Relaxed structures from a DFT study of CHCHCHCHCHCHCHC adsorbed on Al-terminated θ-CuAl2(001)

They can include metastable forms and reference structures, such as a clean host or a free molecule. Learned potentials proposed many of the starting structures, and made any amorphous part.

A slab (Al64C8Cu24H7), relaxed in rev-vdW-DF2 with the first 48 atoms held:
103
Lattice="12.0884 0 0 0 12.0884 0 0 0 25" pbc="T T F"
Al 3.979 0.957 6
Al 10.023 0.957 6
Al 0.957 2.065 6
Al 7.001 2.065 6
Al 5.088 3.979 6
Al 11.132 3.979 6
Al 2.065 5.088 6
Al 8.11 5.088 6
Al 3.979 7.001 6
Al 10.023 7.001 6
Al 0.957 8.11 6
Al 7.001 8.11 6
Al 5.088 10.023 6
Al 11.132 10.023 6
Al 2.065 11.132 6
Al 8.11 11.132 6
Cu 0 0 7.218
Cu 6.044 0 7.218
Cu 3.022 3.022 7.218
Cu 9.066 3.022 7.218
Cu 0 6.044 7.218
Cu 6.044 6.044 7.218
Cu 3.022 9.066 7.218
Cu 9.066 9.066 7.218
Al 2.065 0.957 8.435
Al 8.11 0.957 8.435
Al 5.088 2.065 8.435
Al 11.132 2.065 8.435
Al 0.957 3.979 8.435
Al 7.001 3.979 8.435
Al 3.979 5.088 8.435
Al 10.023 5.088 8.435
Al 2.065 7.001 8.435
Al 8.11 7.001 8.435
Al 5.088 8.11 8.435
Al 11.132 8.11 8.435
Al 0.957 10.023 8.435
Al 7.001 10.023 8.435
Al 3.979 11.132 8.435
Al 10.023 11.132 8.435
Cu 0 0 9.653
Cu 6.044 0 9.653
Cu 3.022 3.022 9.653
Cu 9.066 3.022 9.653
Cu 0 6.044 9.653
Cu 6.044 6.044 9.653
Cu 3.022 9.066 9.653
Cu 9.066 9.066 9.653
Al 3.967 0.924 10.788
Al 10.022 0.968 10.823
Al 6.991 2.069 10.819
Al 5.085 3.964 10.83
Al 2.065 5.113 10.813
Al 8.121 5.132 10.779
Al 3.973 7.002 10.786
Al 10.034 7.04 10.804
Al 11.18 9.981 10.834
Al 2.069 11.108 10.811
Al 8.11 11.144 10.801
Al 0.967 2.057 10.854
Al 11.14 3.987 10.861
Al 0.979 8.085 10.927
Al 7.001 8.103 10.869
Al 5.074 10.009 10.881
Cu 3.026 3.011 12.127
Cu 9.08 3.094 12.146
Cu 6.041 6.019 12.081
Cu 12.032 6.054 12.144
Cu 3.039 9.06 12.115
Cu 9.079 9.089 12.106
Cu 0.009 12.075 12.142
Cu 6.014 12.045 12.151
Al 2.281 0.762 13.03
Al 8.082 1.014 13.139
Al 5.105 2.062 13.117
Al 11.194 2.131 13.106
Al 0.963 3.993 13.137
Al 6.952 3.951 13.104
Al 3.859 5.187 13.058
Al 9.694 5.391 13.073
Al 6.992 10.016 13.114
Al 9.923 11.241 13.055
Al 4.899 7.907 13.242
Al 1.006 10.063 13.181
Al 10.94 8.005 13.303
Al 1.973 7.033 13.4
Al 7.743 7.326 13.521
Al 4.138 10.933 13.548
C 6.39 8.577 14.386
C 0.143 8.863 14.561
C 1.231 7.948 15.113
H 11.73 9.496 15.322
H 1.943 10.591 15.416
C 2.468 8.554 15.626
C 2.775 9.886 15.575
C 4.113 10.526 15.602
H 0.869 7.104 15.729
C 6.178 8.984 15.781
H 3.254 7.863 15.969
H 4.017 11.544 16.023
C 5.231 9.812 16.289
H 6.895 8.589 16.514
H 5.295 10.009 17.367

A slab (Al64C8Cu24H7), relaxed in rev-vdW-DF2 with the first 48 atoms held:
103
Lattice="12.0884 0 0 0 12.0884 0 0 0 25" pbc="T T F"
Al 3.979 0.957 6
Al 10.023 0.957 6
Al 0.957 2.065 6
Al 7.001 2.065 6
Al 5.088 3.979 6
Al 11.132 3.979 6
Al 2.065 5.088 6
Al 8.11 5.088 6
Al 3.979 7.001 6
Al 10.023 7.001 6
Al 0.957 8.11 6
Al 7.001 8.11 6
Al 5.088 10.023 6
Al 11.132 10.023 6
Al 2.065 11.132 6
Al 8.11 11.132 6
Cu 0 0 7.218
Cu 6.044 0 7.218
Cu 3.022 3.022 7.218
Cu 9.066 3.022 7.218
Cu 0 6.044 7.218
Cu 6.044 6.044 7.218
Cu 3.022 9.066 7.218
Cu 9.066 9.066 7.218
Al 2.065 0.957 8.435
Al 8.11 0.957 8.435
Al 5.088 2.065 8.435
Al 11.132 2.065 8.435
Al 0.957 3.979 8.435
Al 7.001 3.979 8.435
Al 3.979 5.088 8.435
Al 10.023 5.088 8.435
Al 2.065 7.001 8.435
Al 8.11 7.001 8.435
Al 5.088 8.11 8.435
Al 11.132 8.11 8.435
Al 0.957 10.023 8.435
Al 7.001 10.023 8.435
Al 3.979 11.132 8.435
Al 10.023 11.132 8.435
Cu 0 0 9.653
Cu 6.044 0 9.653
Cu 3.022 3.022 9.653
Cu 9.066 3.022 9.653
Cu 0 6.044 9.653
Cu 6.044 6.044 9.653
Cu 3.022 9.066 9.653
Cu 9.066 9.066 9.653
Al 3.962 0.981 10.81
Al 10.018 0.967 10.807
Al 0.956 2.074 10.812
Al 7.005 2.077 10.839
Al 11.162 3.959 10.804
Al 8.107 5.09 10.808
Al 3.955 6.992 10.837
Al 10.008 6.99 10.817
Al 0.968 8.102 10.808
Al 7.012 8.114 10.828
Al 5.106 10.014 10.816
Al 2.07 11.16 10.822
Al 8.114 11.162 10.787
Al 5.11 3.954 10.853
Al 2.05 5.092 10.88
Al 11.139 10.021 10.871
Cu 6.008 0.024 12.079
Cu 9.097 3.017 12.076
Cu 3.028 3.06 12.114
Cu 12.083 6.02 12.112
Cu 3.052 9.083 12.133
Cu 6.046 6.018 12.172
Cu 9.085 9.118 12.153
Cu 12.032 12.081 12.154
Al 3.887 5.22 13.04
Al 11.218 2.159 13.095
Al 10.019 5.071 13.115
Al 8.181 6.97 13.113
Al 11.153 8.116 13.106
Al 5.231 8.235 13.06
Al 0.938 10.007 13.108
Al 3.908 11.229 13.083
Al 9.727 11.442 13.074
Al 2.016 1.003 13.154
Al 7.122 4.011 13.215
Al 7.038 10.126 13.161
Al 4.91 1.974 13.261
Al 1.006 3.991 13.332
Al 1.831 7.264 13.289
Al 7.808 1.236 13.369
C 6.479 2.507 14.4
C 2.739 5.994 14.514
C 1.839 4.944 15.125
H 4.429 4.066 15.31
H 3.402 6.478 15.26
H 0.85 5.275 15.487
C 6.593 2.31 15.807
C 3.708 3.458 15.868
C 2.369 3.848 15.851
H 7.614 2.186 16.205
H 1.661 3.243 16.433
C 4.235 2.449 16.679
C 5.589 2.092 16.761
H 3.55 1.98 17.396
H 5.907 1.596 17.683

A slab (Al64C8Cu24H7), relaxed in rev-vdW-DF2 with the first 48 atoms held:
103
Lattice="12.0884 0 0 0 12.0884 0 0 0 25" pbc="T T F"
Al 3.979 0.957 6
Al 10.023 0.957 6
Al 0.957 2.065 6
Al 7.001 2.065 6
Al 5.088 3.979 6
Al 11.132 3.979 6
Al 2.065 5.088 6
Al 8.11 5.088 6
Al 3.979 7.001 6
Al 10.023 7.001 6
Al 0.957 8.11 6
Al 7.001 8.11 6
Al 5.088 10.023 6
Al 11.132 10.023 6
Al 2.065 11.132 6
Al 8.11 11.132 6
Cu 0 0 7.218
Cu 6.044 0 7.218
Cu 3.022 3.022 7.218
Cu 9.066 3.022 7.218
Cu 0 6.044 7.218
Cu 6.044 6.044 7.218
Cu 3.022 9.066 7.218
Cu 9.066 9.066 7.218
Al 2.065 0.957 8.435
Al 8.11 0.957 8.435
Al 5.088 2.065 8.435
Al 11.132 2.065 8.435
Al 0.957 3.979 8.435
Al 7.001 3.979 8.435
Al 3.979 5.088 8.435
Al 10.023 5.088 8.435
Al 2.065 7.001 8.435
Al 8.11 7.001 8.435
Al 5.088 8.11 8.435
Al 11.132 8.11 8.435
Al 0.957 10.023 8.435
Al 7.001 10.023 8.435
Al 3.979 11.132 8.435
Al 10.023 11.132 8.435
Cu 0 0 9.653
Cu 6.044 0 9.653
Cu 3.022 3.022 9.653
Cu 9.066 3.022 9.653
Cu 0 6.044 9.653
Cu 6.044 6.044 9.653
Cu 3.022 9.066 9.653
Cu 9.066 9.066 9.653
Al 3.958 0.93 10.801
Al 10.019 0.963 10.828
Al 0.959 2.062 10.841
Al 6.976 2.081 10.816
Al 5.078 3.982 10.85
Al 2.058 5.099 10.813
Al 8.111 5.128 10.784
Al 3.954 6.988 10.77
Al 10.026 7.023 10.788
Al 11.176 9.973 10.819
Al 2.064 11.113 10.836
Al 8.109 11.145 10.776
Al 11.133 3.976 10.853
Al 0.971 8.083 10.912
Al 7.019 8.107 10.868
Al 5.098 10.002 10.875
Cu 3.026 3.032 12.127
Cu 9.07 3.07 12.146
Cu 6.048 6.038 12.112
Cu 12.022 6.038 12.131
Cu 3.017 9.069 12.14
Cu 9.09 9.085 12.064
Cu 6.007 12.059 12.13
Cu 0.013 12.064 12.152
Al 9.936 11.229 13.03
Al 2.209 0.842 13.063
Al 8.076 0.993 13.12
Al 5.092 2.063 13.121
Al 11.195 2.124 13.109
Al 6.945 3.942 13.112
Al 0.956 3.988 13.131
Al 3.849 5.236 13.063
Al 9.704 5.324 13.056
Al 5.027 8.054 13.111
Al 0.888 9.974 13.159
Al 7.189 10.183 13.174
Al 10.805 7.899 13.31
Al 1.959 7.047 13.36
Al 4.037 11.034 13.377
Al 7.807 7.343 13.497
C 6.599 8.698 14.354
C 12.071 8.777 14.548
C 1.054 7.878 15.123
C 5.473 8.862 15.209
H 11.567 9.425 15.296
C 4.928 10.188 15.472
H 0.745 6.914 15.566
H 5.69 10.976 15.554
C 2.224 8.471 15.692
H 5.1 8.024 15.817
C 2.409 9.852 15.774
H 1.503 10.468 15.782
C 3.622 10.578 15.832
H 3.015 7.799 16.039
H 3.525 11.633 16.111

A slab (Al64C8Cu24H7), relaxed in rev-vdW-DF2 with the first 48 atoms held:
103
Lattice="12.0884 0 0 0 12.0884 0 0 0 25" pbc="T T F"
Al 3.979 0.957 6
Al 10.023 0.957 6
Al 0.957 2.065 6
Al 7.001 2.065 6
Al 5.088 3.979 6
Al 11.132 3.979 6
Al 2.065 5.088 6
Al 8.11 5.088 6
Al 3.979 7.001 6
Al 10.023 7.001 6
Al 0.957 8.11 6
Al 7.001 8.11 6
Al 5.088 10.023 6
Al 11.132 10.023 6
Al 2.065 11.132 6
Al 8.11 11.132 6
Cu 0 0 7.218
Cu 6.044 0 7.218
Cu 3.022 3.022 7.218
Cu 9.066 3.022 7.218
Cu 0 6.044 7.218
Cu 6.044 6.044 7.218
Cu 3.022 9.066 7.218
Cu 9.066 9.066 7.218
Al 2.065 0.957 8.435
Al 8.11 0.957 8.435
Al 5.088 2.065 8.435
Al 11.132 2.065 8.435
Al 0.957 3.979 8.435
Al 7.001 3.979 8.435
Al 3.979 5.088 8.435
Al 10.023 5.088 8.435
Al 2.065 7.001 8.435
Al 8.11 7.001 8.435
Al 5.088 8.11 8.435
Al 11.132 8.11 8.435
Al 0.957 10.023 8.435
Al 7.001 10.023 8.435
Al 3.979 11.132 8.435
Al 10.023 11.132 8.435
Cu 0 0 9.653
Cu 6.044 0 9.653
Cu 3.022 3.022 9.653
Cu 9.066 3.022 9.653
Cu 0 6.044 9.653
Cu 6.044 6.044 9.653
Cu 3.022 9.066 9.653
Cu 9.066 9.066 9.653
Al 0.975 2.106 10.797
Al 7.023 2.078 10.772
Al 5.096 3.979 10.78
Al 11.14 4.001 10.781
Al 9.965 6.978 10.819
Al 0.962 8.111 10.799
Al 7.007 8.079 10.814
Al 5.101 9.982 10.794
Al 11.134 10.026 10.825
Al 2.096 11.153 10.804
Al 3.997 0.971 10.874
Al 10.022 0.951 10.859
Al 2.046 5.077 10.889
Al 8.1 5.065 10.857
Al 3.956 6.967 10.896
Al 8.099 11.111 10.874
Cu 12.087 0.075 12.149
Cu 9.128 3.018 12.106
Cu 6.031 6.025 12.062
Cu 12.028 6.087 12.075
Cu 3.043 9.018 12.133
Cu 3.077 3.062 12.173
Cu 9.026 9.032 12.173
Cu 6.059 12.078 12.153
Al 2.133 0.924 13.11
Al 8.156 0.972 13.142
Al 5.454 2.228 13.054
Al 11.479 2.402 13.062
Al 11.169 8.209 13.071
Al 6.75 9.808 13.072
Al 0.966 10.071 13.107
Al 3.97 11.116 13.122
Al 9.983 11.176 13.125
Al 10.168 5.006 13.229
Al 7.898 7.106 13.302
Al 1.808 7.233 13.295
Al 4.475 4.699 13.431
Al 7.406 4.293 13.486
Al 1.293 4.396 13.528
Al 4.921 7.877 13.47
C 8.687 5.616 14.422
C 2.187 5.845 14.673
C 3.664 5.646 15.027
H 6.21 5.591 15.315
C 4.511 6.909 15.28
H 1.553 6.069 15.558
C 5.887 6.587 15.652
C 8.939 6.011 15.807
H 3.757 4.966 15.9
H 4.028 7.654 15.94
H 9.91 5.733 16.24
C 6.823 7.279 16.373
C 8.156 6.79 16.628
H 6.529 8.217 16.861
H 8.612 7.112 17.57

A slab (Al64C8Cu24H7), relaxed in rev-vdW-DF2 with the first 48 atoms held:
103
Lattice="12.0884 0 0 0 12.0884 0 0 0 25" pbc="T T F"
Al 3.979 0.957 6
Al 10.023 0.957 6
Al 0.957 2.065 6
Al 7.001 2.065 6
Al 5.088 3.979 6
Al 11.132 3.979 6
Al 2.065 5.088 6
Al 8.11 5.088 6
Al 3.979 7.001 6
Al 10.023 7.001 6
Al 0.957 8.11 6
Al 7.001 8.11 6
Al 5.088 10.023 6
Al 11.132 10.023 6
Al 2.065 11.132 6
Al 8.11 11.132 6
Cu 0 0 7.218
Cu 6.044 0 7.218
Cu 3.022 3.022 7.218
Cu 9.066 3.022 7.218
Cu 0 6.044 7.218
Cu 6.044 6.044 7.218
Cu 3.022 9.066 7.218
Cu 9.066 9.066 7.218
Al 2.065 0.957 8.435
Al 8.11 0.957 8.435
Al 5.088 2.065 8.435
Al 11.132 2.065 8.435
Al 0.957 3.979 8.435
Al 7.001 3.979 8.435
Al 3.979 5.088 8.435
Al 10.023 5.088 8.435
Al 2.065 7.001 8.435
Al 8.11 7.001 8.435
Al 5.088 8.11 8.435
Al 11.132 8.11 8.435
Al 0.957 10.023 8.435
Al 7.001 10.023 8.435
Al 3.979 11.132 8.435
Al 10.023 11.132 8.435
Cu 0 0 9.653
Cu 6.044 0 9.653
Cu 3.022 3.022 9.653
Cu 9.066 3.022 9.653
Cu 0 6.044 9.653
Cu 6.044 6.044 9.653
Cu 3.022 9.066 9.653
Cu 9.066 9.066 9.653
Al 3.962 0.96 10.787
Al 10.044 0.994 10.805
Al 6.99 2.062 10.847
Al 11.186 3.941 10.812
Al 2.063 5.064 10.813
Al 8.112 5.109 10.784
Al 3.961 6.966 10.808
Al 10.02 7.02 10.824
Al 0.97 8.113 10.849
Al 6.988 8.12 10.81
Al 5.082 10.017 10.846
Al 2.062 11.151 10.804
Al 8.126 11.186 10.78
Al 5.071 3.962 10.888
Al 11.15 10.039 10.855
Al 0.988 2.031 10.951
Cu 3.022 3.013 12.133
Cu 9.1 3.059 12.082
Cu 12.077 6.059 12.127
Cu 3.038 9.055 12.143
Cu 9.086 9.135 12.137
Cu 6.033 12.071 12.083
Cu 12.063 0.017 12.156
Cu 6.011 5.992 12.152
Al 9.905 5.217 13.037
Al 0.906 4.016 13.139
Al 7.058 4.009 13.129
Al 2.231 6.809 13.055
Al 8.06 7.078 13.146
Al 5.139 8.12 13.106
Al 11.217 8.213 13.099
Al 6.973 10.015 13.103
Al 3.805 11.297 13.053
Al 9.746 11.378 13.06
Al 4.986 1.936 13.214
Al 1 10.069 13.167
Al 10.873 1.89 13.314
Al 1.929 1.066 13.549
Al 7.82 1.232 13.452
Al 4.083 4.921 13.516
C 6.519 2.463 14.351
C 0.009 2.853 14.533
C 1.216 2.122 15.169
H 11.542 3.485 15.258
H 4.031 2.23 15.409
C 6.708 3.404 15.446
C 2.166 3.195 15.63
C 3.523 3.191 15.579
C 4.372 4.388 15.621
H 7.707 3.448 15.908
H 1.688 4.153 15.901
C 5.788 4.31 15.946
H 0.91 1.428 15.975
H 3.866 5.242 16.093
H 6.176 5.075 16.627
